Relaxed structures: Fm-3m YN(100) on Ia-3 Sc2O3(100)

8 cells of YN(100) on 1 of Sc2O3(100), with [010] along [001]; the film is strained by +0.7% and +0.7% in the plane and −0.1% along its normal. The learned potential PET-MAD placed the film on the substrate, for up to three pairs of terminations. DFT then relaxed up to 6 Å on each side of the interface, with the rest of the substrate held and the rest of the film rigid, and the same atoms of each slab alone.

The interface (80 N, 96 O, 64 Sc and 80 Y atoms), relaxed in r2SCAN+rVV10:
320
Lattice="9.8413 0 0 0 9.8413 0 0 0 57.6" pbc="T T F"
O 8.388 6.138 6.712
Sc 4.569 7.184 7.902
Sc 9.37 7.322 7.875
Sc 7.641 4.934 8.09
Sc 2.415 0.118 8.23
O 1.343 8.156 8.424
O 3.66 1.528 8.717
O 6.145 6.564 8.694
O 8.879 3.501 8.78
O 3.496 5.941 8.813
O 6.584 0.968 8.909
O 3.908 8.7 8.927
O 8.446 8.693 8.874
O 6.215 3.91 9.171
O 1.175 1.056 9.329
O 8.749 6.106 9.369
Sc 5.095 0.454 9.923
Sc 7.415 2.397 9.884
Sc 5.031 5.153 10.115
Sc 2.434 7.289 10.104
Sc 2.573 2.319 10.212
Sc 7.355 7.495 10.176
Sc 9.763 9.535 10.163
Sc 9.694 4.529 10.273
O 1.097 6.072 11.026
O 8.801 1.177 11.088
O 3.891 3.724 11.056
O 5.934 8.697 11.055
O 1.532 8.728 11.334
O 3.427 1.044 11.423
O 1.197 3.401 11.384
O 6.449 6.015 11.407
O 6.106 1.559 11.484
O 8.313 3.835 11.47
O 3.746 6.428 11.478
O 8.649 8.365 11.568
Sc 7.33 0.061 12.219
Sc 2.495 4.914 12.205
Sc 4.619 2.433 12.569
Sc 9.478 2.442 12.572
Sc 0.35 7.385 12.569
Sc 5.262 7.389 12.55
Sc 7.369 4.925 12.928
Sc 2.473 9.826 12.906
O 1.17 1.522 13.622
O 6.091 3.399 13.622
O 8.671 6.442 13.622
O 3.75 8.32 13.622
O 8.32 1.066 13.726
O 3.399 3.855 13.726
O 1.522 5.987 13.726
O 6.442 8.775 13.726
O 3.855 1.17 14.078
O 8.775 3.75 14.078
O 5.987 6.091 14.078
O 1.066 8.671 14.078
Sc 0 0.351 15.016
Sc 2.46 2.46 15.016
Sc 7.381 2.46 15.016
Sc 4.921 4.57 15.016
Sc 0 5.272 15.016
Sc 2.46 7.381 15.016
Sc 7.381 7.381 15.016
Sc 4.921 9.49 15.016
O 5.987 1.17 15.955
O 1.066 3.75 15.955
O 3.855 6.091 15.955
O 8.775 8.671 15.955
O 1.522 1.066 16.306
O 6.442 3.855 16.306
O 8.32 5.987 16.306
O 3.399 8.775 16.306
O 8.671 1.522 16.411
O 3.75 3.399 16.411
O 1.17 6.442 16.411
O 6.091 8.32 16.411
Sc 7.381 0 17.125
Sc 2.46 4.921 17.125
Sc 0.351 2.46 17.477
Sc 5.272 2.46 17.477
Sc 4.57 7.381 17.477
Sc 9.49 7.381 17.477
Sc 2.46 0 17.828
Sc 7.381 4.921 17.828
O 3.75 1.522 18.543
O 8.671 3.399 18.543
O 6.091 6.442 18.543
O 1.17 8.32 18.543
O 6.442 1.066 18.647
O 1.522 3.855 18.647
O 3.399 5.987 18.647
O 8.32 8.775 18.647
O 1.066 1.17 18.998
O 5.987 3.75 18.998
O 8.775 6.091 18.998
O 3.855 8.671 18.998
Sc 4.921 0.351 19.937
Sc 2.46 2.46 19.937
Sc 7.381 2.46 19.937
Sc 0 4.57 19.937
Sc 4.921 5.272 19.937
Sc 2.46 7.381 19.937
Sc 7.381 7.381 19.937
Sc 0 9.49 19.937
O 8.775 1.17 20.876
O 3.855 3.75 20.876
O 1.066 6.091 20.876
O 5.987 8.671 20.876
O 3.399 1.066 21.227
O 8.32 3.855 21.227
O 6.442 5.987 21.227
O 1.522 8.775 21.227
O 6.091 1.522 21.331
O 1.17 3.399 21.331
O 3.75 6.442 21.331
O 8.671 8.32 21.331
Sc 7.356 0.024 22.049
Sc 2.469 4.899 22.034
Sc 4.54 2.423 22.412
Sc 9.482 2.471 22.404
Sc 0.366 7.378 22.372
Sc 5.241 7.426 22.393
Sc 7.395 4.98 22.73
Sc 2.519 9.776 22.738
O 1.171 1.424 23.347
O 6.069 3.476 23.342
O 1.546 5.997 23.492
O 3.742 8.259 23.548
O 8.279 1.132 23.623
O 3.371 3.768 23.562
O 8.681 6.486 23.583
O 6.406 8.829 23.556
O 3.849 1.089 23.932
O 8.691 3.796 23.933
O 6.022 6.184 23.862
O 1.084 8.614 23.863
Sc 0.032 0.213 24.689
Sc 4.88 4.751 24.66
Sc 0.16 5.32 24.714
Sc 2.408 2.315 24.815
Sc 7.27 2.591 24.775
Sc 7.318 7.602 24.805
Sc 2.424 7.404 25.036
Sc 4.747 9.31 25.114
O 1.082 3.719 25.383
O 3.721 5.949 25.665
O 8.685 8.849 25.723
O 5.858 1.085 25.825
O 6.159 3.989 25.996
O 1.113 1.092 26.113
O 1.054 6.339 26.221
O 6.198 8.315 26.285
O 3.281 8.655 26.326
O 3.4 3.041 26.506
O 8.085 2.093 26.655
Sc 7.383 0.063 26.798
Sc 2.43 4.904 26.792
Sc 0.152 2.586 26.913
Sc 5.205 2.583 26.949
O 1.177 3.893 27.895
Y 2.807 7.696 28.627
N 7.493 0.073 28.898
N 2.932 5.396 28.937
Y 2.634 2.562 29.039
N 5.161 2.584 29.007
Y 0.303 0.041 29.07
Y 7.638 2.638 29.098
Y 5.196 5.245 29.055
Y 0.136 5.322 29.091
Y 7.562 7.544 29.099
Y 5.081 0.075 29.169
N 2.7 0.215 29.191
N 0.003 2.252 29.175
N 7.642 5.125 29.157
N 0.158 7.593 29.187
N 5.155 7.59 29.215
Y 0.221 2.614 31.442
N 2.679 2.686 31.392
N 0.248 5.097 31.432
N 5.15 5.091 31.419
Y 2.69 5.173 31.384
N 0.22 0.14 31.482
Y 2.669 0.128 31.488
N 5.157 0.193 31.452
Y 7.617 0.163 31.488
N 7.575 2.62 31.455
Y 5.124 2.657 31.466
Y 7.604 5.107 31.488
Y 0.266 7.578 31.486
Y 5.101 7.554 31.497
N 7.59 7.578 31.467
N 2.689 7.577 31.56
Y 0.222 0.181 33.904
N 2.682 0.181 33.904
Y 5.143 0.181 33.904
N 7.603 0.181 33.904
N 0.222 2.642 33.904
Y 2.682 2.642 33.904
N 5.143 2.642 33.904
Y 7.603 2.642 33.904
Y 0.222 5.102 33.904
N 2.682 5.102 33.904
Y 5.143 5.102 33.904
N 7.603 5.102 33.904
N 0.222 7.562 33.904
Y 2.682 7.562 33.904
N 5.143 7.562 33.904
Y 7.603 7.562 33.904
N 0.222 0.181 36.346
Y 2.682 0.181 36.346
N 5.143 0.181 36.346
Y 7.603 0.181 36.346
Y 0.222 2.642 36.346
N 2.682 2.642 36.346
Y 5.143 2.642 36.346
N 7.603 2.642 36.346
N 0.222 5.102 36.346
Y 2.682 5.102 36.346
N 5.143 5.102 36.346
Y 7.603 5.102 36.346
Y 0.222 7.562 36.346
N 2.682 7.562 36.346
Y 5.143 7.562 36.346
N 7.603 7.562 36.346
Y 0.222 0.181 38.787
N 2.682 0.181 38.787
Y 5.143 0.181 38.787
N 7.603 0.181 38.787
N 0.222 2.642 38.787
Y 2.682 2.642 38.787
N 5.143 2.642 38.787
Y 7.603 2.642 38.787
Y 0.222 5.102 38.787
N 2.682 5.102 38.787
Y 5.143 5.102 38.787
N 7.603 5.102 38.787
N 0.222 7.562 38.787
Y 2.682 7.562 38.787
N 5.143 7.562 38.787
Y 7.603 7.562 38.787
N 0.222 0.181 41.228
Y 2.682 0.181 41.228
N 5.143 0.181 41.228
Y 7.603 0.181 41.228
Y 0.222 2.642 41.228
N 2.682 2.642 41.228
Y 5.143 2.642 41.228
N 7.603 2.642 41.228
N 0.222 5.102 41.228
Y 2.682 5.102 41.228
N 5.143 5.102 41.228
Y 7.603 5.102 41.228
Y 0.222 7.562 41.228
N 2.682 7.562 41.228
Y 5.143 7.562 41.228
N 7.603 7.562 41.228
Y 0.222 0.181 43.67
N 2.682 0.181 43.67
Y 5.143 0.181 43.67
N 7.603 0.181 43.67
N 0.222 2.642 43.67
Y 2.682 2.642 43.67
N 5.143 2.642 43.67
Y 7.603 2.642 43.67
Y 0.222 5.102 43.67
N 2.682 5.102 43.67
Y 5.143 5.102 43.67
N 7.603 5.102 43.67
N 0.222 7.562 43.67
Y 2.682 7.562 43.67
N 5.143 7.562 43.67
Y 7.603 7.562 43.67
N 0.222 0.181 46.111
Y 2.682 0.181 46.111
N 5.143 0.181 46.111
Y 7.603 0.181 46.111
Y 0.222 2.642 46.111
N 2.682 2.642 46.111
Y 5.143 2.642 46.111
N 7.603 2.642 46.111
N 0.222 5.102 46.111
Y 2.682 5.102 46.111
N 5.143 5.102 46.111
Y 7.603 5.102 46.111
Y 0.222 7.562 46.111
N 2.682 7.562 46.111
Y 5.143 7.562 46.111
N 7.603 7.562 46.111
Y 0.225 0.18 48.556
N 2.679 0.181 48.573
Y 5.145 0.18 48.556
N 7.6 0.181 48.573
N 0.219 2.641 48.573
Y 2.685 2.641 48.556
N 5.139 2.641 48.573
Y 7.606 2.641 48.556
Y 0.225 5.101 48.556
N 2.679 5.101 48.573
Y 5.145 5.101 48.556
N 7.6 5.101 48.573
N 0.219 7.562 48.573
Y 2.685 7.561 48.556
N 5.139 7.562 48.573
Y 7.606 7.561 48.556
N 0.219 0.178 50.893
Y 2.682 0.177 50.926
N 5.14 0.178 50.893
Y 7.603 0.177 50.926
Y 0.222 2.637 50.926
N 2.679 2.638 50.893
Y 5.142 2.637 50.926
N 7.6 2.638 50.893
N 0.219 5.099 50.893
Y 2.682 5.098 50.926
N 5.14 5.099 50.893
Y 7.603 5.098 50.926
Y 0.222 7.558 50.926
N 2.679 7.559 50.893
Y 5.142 7.558 50.926
N 7.6 7.559 50.893

The strained slab of Fm-3m YN(100) alone (80 N and 80 Y atoms), relaxed in r2SCAN+rVV10:
160
Lattice="9.8413 0 0 0 9.8413 0 0 0 35.84" pbc="T T F"
Y 0.218 0.188 7.008
Y 5.139 0.187 7.008
Y 2.678 2.647 7.008
Y 7.599 2.647 7.008
Y 0.218 5.108 7.008
Y 5.138 5.107 7.008
Y 2.678 7.568 7.008
Y 7.599 7.567 7.008
N 2.675 0.189 7.051
N 7.596 0.189 7.051
N 0.215 2.648 7.051
N 5.136 2.649 7.051
N 2.676 5.109 7.051
N 7.596 5.109 7.051
N 0.215 7.569 7.051
N 5.136 7.569 7.051
N 0.217 0.188 9.362
Y 2.678 0.187 9.381
N 5.138 0.188 9.362
Y 7.599 0.187 9.38
Y 0.218 2.648 9.381
N 2.678 2.649 9.362
Y 5.138 2.647 9.381
N 7.598 2.649 9.362
N 0.217 5.109 9.362
Y 2.678 5.107 9.381
N 5.138 5.109 9.362
Y 7.599 5.107 9.381
Y 0.218 7.568 9.38
N 2.677 7.569 9.362
Y 5.138 7.568 9.38
N 7.598 7.569 9.362
Y 0.218 0.188 11.819
N 2.678 0.188 11.819
Y 5.138 0.188 11.819
N 7.599 0.188 11.819
N 0.218 2.649 11.819
Y 2.678 2.649 11.819
N 5.138 2.649 11.819
Y 7.599 2.649 11.819
Y 0.218 5.109 11.819
N 2.678 5.109 11.819
Y 5.138 5.109 11.819
N 7.599 5.109 11.819
N 0.218 7.569 11.819
Y 2.678 7.569 11.819
N 5.138 7.569 11.819
Y 7.599 7.569 11.819
N 0.218 0.188 14.26
Y 2.678 0.188 14.26
N 5.138 0.188 14.26
Y 7.599 0.188 14.26
Y 0.218 2.649 14.26
N 2.678 2.649 14.26
Y 5.138 2.649 14.26
N 7.599 2.649 14.26
N 0.218 5.109 14.26
Y 2.678 5.109 14.26
N 5.138 5.109 14.26
Y 7.599 5.109 14.26
Y 0.218 7.569 14.26
N 2.678 7.569 14.26
Y 5.138 7.569 14.26
N 7.599 7.569 14.26
Y 0.218 0.188 16.702
N 2.678 0.188 16.702
Y 5.138 0.188 16.702
N 7.599 0.188 16.702
N 0.218 2.649 16.702
Y 2.678 2.649 16.702
N 5.138 2.649 16.702
Y 7.599 2.649 16.702
Y 0.218 5.109 16.702
N 2.678 5.109 16.702
Y 5.138 5.109 16.702
N 7.599 5.109 16.702
N 0.218 7.569 16.702
Y 2.678 7.569 16.702
N 5.138 7.569 16.702
Y 7.599 7.569 16.702
N 0.218 0.188 19.143
Y 2.678 0.188 19.143
N 5.138 0.188 19.143
Y 7.599 0.188 19.143
Y 0.218 2.649 19.143
N 2.678 2.649 19.143
Y 5.138 2.649 19.143
N 7.599 2.649 19.143
N 0.218 5.109 19.143
Y 2.678 5.109 19.143
N 5.138 5.109 19.143
Y 7.599 5.109 19.143
Y 0.218 7.569 19.143
N 2.678 7.569 19.143
Y 5.138 7.569 19.143
N 7.599 7.569 19.143
Y 0.218 0.188 21.584
N 2.678 0.188 21.584
Y 5.138 0.188 21.584
N 7.599 0.188 21.584
N 0.218 2.649 21.584
Y 2.678 2.649 21.584
N 5.138 2.649 21.584
Y 7.599 2.649 21.584
Y 0.218 5.109 21.584
N 2.678 5.109 21.584
Y 5.138 5.109 21.584
N 7.599 5.109 21.584
N 0.218 7.569 21.584
Y 2.678 7.569 21.584
N 5.138 7.569 21.584
Y 7.599 7.569 21.584
N 0.218 0.188 24.026
Y 2.678 0.188 24.026
N 5.138 0.188 24.026
Y 7.599 0.188 24.026
Y 0.218 2.649 24.026
N 2.678 2.649 24.026
Y 5.138 2.649 24.026
N 7.599 2.649 24.026
N 0.218 5.109 24.026
Y 2.678 5.109 24.026
N 5.138 5.109 24.026
Y 7.599 5.109 24.026
Y 0.218 7.569 24.026
N 2.678 7.569 24.026
Y 5.138 7.569 24.026
N 7.599 7.569 24.026
Y 0.22 0.187 26.47
N 2.675 0.188 26.488
Y 5.141 0.187 26.47
N 7.595 0.188 26.488
N 0.214 2.648 26.488
Y 2.681 2.648 26.47
N 5.135 2.648 26.488
Y 7.601 2.648 26.47
Y 0.22 5.108 26.47
N 2.675 5.108 26.488
Y 5.141 5.108 26.47
N 7.595 5.108 26.488
N 0.214 7.569 26.488
Y 2.681 7.568 26.47
N 5.135 7.569 26.488
Y 7.601 7.568 26.47
N 0.215 0.185 28.808
Y 2.678 0.184 28.84
N 5.135 0.185 28.808
Y 7.598 0.184 28.84
Y 0.217 2.644 28.84
N 2.675 2.645 28.808
Y 5.138 2.644 28.84
N 7.596 2.645 28.808
N 0.215 5.106 28.808
Y 2.678 5.105 28.84
N 5.135 5.106 28.808
Y 7.598 5.105 28.84
Y 0.217 7.565 28.84
N 2.675 7.566 28.808
Y 5.138 7.565 28.84
N 7.596 7.566 28.808

The interface (80 N, 96 O, 64 Sc and 80 Y atoms), relaxed in r2SCAN+rVV10:
320
Lattice="9.8413 0 0 0 9.8413 0 0 0 60.48" pbc="T T F"
O 6.272 3.726 7.853
O 8.486 6.121 7.851
Sc 5.436 2.523 9.011
Sc 7.379 4.925 8.969
Sc 9.33 7.316 9.016
Sc 2.461 0.001 9.421
O 3.631 1.706 9.7
O 1.294 8.139 9.698
O 6.395 1.089 10.001
O 8.736 3.509 10.007
O 6.023 6.335 10.006
O 8.369 8.752 10.002
O 1.22 0.989 10.507
O 6.046 3.674 10.524
O 8.712 6.167 10.523
O 3.703 8.853 10.508
Sc 7.507 2.391 11.174
Sc 7.256 7.45 11.175
Sc 5.036 0.363 11.279
Sc 9.727 9.479 11.281
Sc 2.496 2.328 11.373
Sc 9.573 4.614 11.394
Sc 5.191 5.227 11.395
Sc 2.428 7.515 11.375
O 3.816 3.744 12.2
O 1.106 6.099 12.199
O 8.817 1.152 12.258
O 5.946 8.691 12.258
O 1.144 3.413 12.509
O 3.778 6.429 12.51
O 3.425 1.072 12.58
O 1.496 8.77 12.581
O 6.117 1.499 12.709
O 8.262 3.804 12.661
O 6.502 6.04 12.66
O 8.647 8.345 12.708
Sc 2.46 4.919 13.326
Sc 7.38 0 13.412
Sc 9.483 2.446 13.743
Sc 4.604 2.463 13.737
Sc 0.318 7.379 13.737
Sc 5.28 7.397 13.742
Sc 2.46 0 14.112
Sc 7.38 4.921 14.144
O 1.17 1.522 14.802
O 6.091 3.399 14.802
O 8.671 6.442 14.802
O 3.75 8.32 14.802
O 8.32 1.066 14.907
O 3.399 3.855 14.907
O 1.522 5.987 14.907
O 6.442 8.775 14.907
O 3.855 1.17 15.258
O 8.775 3.75 15.258
O 5.987 6.091 15.258
O 1.066 8.671 15.258
Sc 0 0.351 16.197
Sc 2.46 2.46 16.197
Sc 7.381 2.46 16.197
Sc 4.921 4.57 16.197
Sc 0 5.272 16.197
Sc 2.46 7.381 16.197
Sc 7.381 7.381 16.197
Sc 4.921 9.49 16.197
O 5.987 1.17 17.136
O 1.066 3.75 17.136
O 3.855 6.091 17.136
O 8.775 8.671 17.136
O 1.522 1.066 17.487
O 6.442 3.855 17.487
O 8.32 5.987 17.487
O 3.399 8.775 17.487
O 8.671 1.522 17.591
O 3.75 3.399 17.591
O 1.17 6.442 17.591
O 6.091 8.32 17.591
Sc 7.381 0 18.306
Sc 2.46 4.921 18.306
Sc 0.351 2.46 18.657
Sc 5.272 2.46 18.657
Sc 4.57 7.381 18.657
Sc 9.49 7.381 18.657
Sc 2.46 0 19.008
Sc 7.381 4.921 19.008
O 3.75 1.522 19.723
O 8.671 3.399 19.723
O 6.091 6.442 19.723
O 1.17 8.32 19.723
O 6.442 1.066 19.827
O 1.522 3.855 19.827
O 3.399 5.987 19.827
O 8.32 8.775 19.827
O 1.066 1.17 20.178
O 5.987 3.75 20.178
O 8.775 6.091 20.178
O 3.855 8.671 20.178
Sc 4.921 0.351 21.117
Sc 2.46 2.46 21.117
Sc 7.381 2.46 21.117
Sc 0 4.57 21.117
Sc 4.921 5.272 21.117
Sc 2.46 7.381 21.117
Sc 7.381 7.381 21.117
Sc 0 9.49 21.117
O 8.775 1.17 22.056
O 3.855 3.75 22.056
O 1.066 6.091 22.056
O 5.987 8.671 22.056
O 3.399 1.066 22.407
O 8.32 3.855 22.407
O 6.442 5.987 22.407
O 1.522 8.775 22.407
O 6.091 1.522 22.512
O 1.17 3.399 22.512
O 3.75 6.442 22.512
O 8.671 8.32 22.512
Sc 7.381 0 23.192
Sc 2.459 4.921 23.168
Sc 4.552 2.435 23.57
Sc 9.513 2.463 23.597
Sc 0.37 7.404 23.574
Sc 5.248 7.381 23.599
Sc 2.461 9.838 23.92
Sc 7.384 4.922 23.987
O 1.188 1.494 24.627
O 3.332 3.8 24.645
O 3.733 8.345 24.637
O 8.331 1.044 24.736
O 1.585 6.037 24.654
O 6.428 8.802 24.739
O 6.053 3.406 24.765
O 8.714 6.439 24.776
O 3.891 1.142 25.072
O 8.71 3.735 25.115
O 6.06 6.112 25.112
O 1.032 8.694 25.074
Sc 4.696 4.613 25.858
Sc 0.229 5.233 25.876
Sc 7.342 2.26 25.955
Sc 7.421 7.586 25.955
Sc 0.052 0.34 26.074
Sc 2.534 2.361 26.118
Sc 2.389 7.478 26.137
Sc 4.865 9.499 26.085
O 1.102 3.669 26.724
O 3.817 6.169 26.707
O 6.093 1.002 26.938
O 8.67 8.843 26.939
O 3.831 3.48 27.247
O 1.11 6.341 27.286
O 1.403 1.103 27.386
O 3.521 8.726 27.407
O 8.516 1.748 27.54
O 6.252 8.099 27.545
Sc 2.485 4.906 27.952
Sc 7.384 0.009 28.154
Sc 0.36 2.466 28.351
Sc 4.591 7.368 28.371
O 3.683 5.873 29.228
O 1.403 3.843 29.256
N 7.377 0.028 30.305
Y 4.828 0.091 30.838
N 9.732 2.312 30.79
Y 7.37 2.51 30.806
Y 4.882 4.917 30.845
Y 0.107 4.957 30.835
Y 7.418 7.373 30.807
N 5.01 7.592 30.774
Y 0.107 9.8 30.849
Y 2.479 2.559 30.884
N 7.363 4.951 30.857
Y 2.463 7.286 30.884
N 0.024 7.374 30.945
N 2.458 0.08 30.958
N 4.89 2.534 30.951
N 2.393 5.036 31.252
N 4.966 0.041 33.206
N 9.812 0.008 33.211
N 7.388 2.446 33.18
Y 0 2.479 33.223
Y 7.395 4.945 33.229
Y 4.932 7.415 33.221
N 7.386 7.442 33.178
Y 2.469 0.022 33.262
Y 7.39 0.023 33.291
N 2.448 2.475 33.282
Y 4.931 2.495 33.263
N 9.797 4.911 33.283
N 4.963 4.97 33.279
Y 0.015 7.386 33.258
N 2.497 7.444 33.287
Y 2.482 4.933 33.364
Y 0.007 0.026 35.698
N 2.468 0.026 35.698
Y 4.928 0.026 35.698
N 7.388 0.026 35.698
N 0.007 2.486 35.698
Y 2.468 2.486 35.698
N 4.928 2.486 35.698
Y 7.388 2.486 35.698
Y 0.007 4.947 35.698
N 2.468 4.947 35.698
Y 4.928 4.947 35.698
N 7.388 4.947 35.698
N 0.007 7.407 35.698
Y 2.468 7.407 35.698
N 4.928 7.407 35.698
Y 7.388 7.407 35.698
N 0.007 0.026 38.14
Y 2.468 0.026 38.14
N 4.928 0.026 38.14
Y 7.388 0.026 38.14
Y 0.007 2.486 38.14
N 2.468 2.486 38.14
Y 4.928 2.486 38.14
N 7.388 2.486 38.14
N 0.007 4.947 38.14
Y 2.468 4.947 38.14
N 4.928 4.947 38.14
Y 7.388 4.947 38.14
Y 0.007 7.407 38.14
N 2.468 7.407 38.14
Y 4.928 7.407 38.14
N 7.388 7.407 38.14
Y 0.007 0.026 40.581
N 2.468 0.026 40.581
Y 4.928 0.026 40.581
N 7.388 0.026 40.581
N 0.007 2.486 40.581
Y 2.468 2.486 40.581
N 4.928 2.486 40.581
Y 7.388 2.486 40.581
Y 0.007 4.947 40.581
N 2.468 4.947 40.581
Y 4.928 4.947 40.581
N 7.388 4.947 40.581
N 0.007 7.407 40.581
Y 2.468 7.407 40.581
N 4.928 7.407 40.581
Y 7.388 7.407 40.581
N 0.007 0.026 43.023
Y 2.468 0.026 43.023
N 4.928 0.026 43.023
Y 7.388 0.026 43.023
Y 0.007 2.486 43.023
N 2.468 2.486 43.023
Y 4.928 2.486 43.023
N 7.388 2.486 43.023
N 0.007 4.947 43.023
Y 2.468 4.947 43.023
N 4.928 4.947 43.023
Y 7.388 4.947 43.023
Y 0.007 7.407 43.023
N 2.468 7.407 43.023
Y 4.928 7.407 43.023
N 7.388 7.407 43.023
Y 0.007 0.026 45.464
N 2.468 0.026 45.464
Y 4.928 0.026 45.464
N 7.388 0.026 45.464
N 0.007 2.486 45.464
Y 2.468 2.486 45.464
N 4.928 2.486 45.464
Y 7.388 2.486 45.464
Y 0.007 4.947 45.464
N 2.468 4.947 45.464
Y 4.928 4.947 45.464
N 7.388 4.947 45.464
N 0.007 7.407 45.464
Y 2.468 7.407 45.464
N 4.928 7.407 45.464
Y 7.388 7.407 45.464
N 0.007 0.026 47.905
Y 2.468 0.026 47.905
N 4.928 0.026 47.905
Y 7.388 0.026 47.905
Y 0.007 2.486 47.905
N 2.468 2.486 47.905
Y 4.928 2.486 47.905
N 7.388 2.486 47.905
N 0.007 4.947 47.905
Y 2.468 4.947 47.905
N 4.928 4.947 47.905
Y 7.388 4.947 47.905
Y 0.007 7.407 47.905
N 2.468 7.407 47.905
Y 4.928 7.407 47.905
N 7.388 7.407 47.905
Y 0.01 0.025 50.35
N 2.465 0.025 50.367
Y 4.931 0.025 50.35
N 7.385 0.025 50.367
N 0.004 2.486 50.367
Y 2.47 2.485 50.35
N 4.925 2.486 50.367
Y 7.391 2.485 50.35
Y 0.01 4.946 50.35
N 2.465 4.946 50.367
Y 4.931 4.946 50.35
N 7.385 4.946 50.367
N 0.004 7.406 50.367
Y 2.47 7.406 50.35
N 4.925 7.406 50.367
Y 7.391 7.406 50.35
N 0.005 0.023 52.687
Y 2.467 0.022 52.72
N 4.925 0.023 52.687
Y 7.388 0.022 52.72
Y 0.007 2.482 52.72
N 2.465 2.483 52.687
Y 4.928 2.482 52.72
N 7.386 2.483 52.687
N 0.005 4.943 52.687
Y 2.467 4.943 52.72
N 4.925 4.943 52.687
Y 7.388 4.943 52.72
Y 0.007 7.403 52.72
N 2.465 7.404 52.687
Y 4.928 7.403 52.72
N 7.386 7.404 52.687
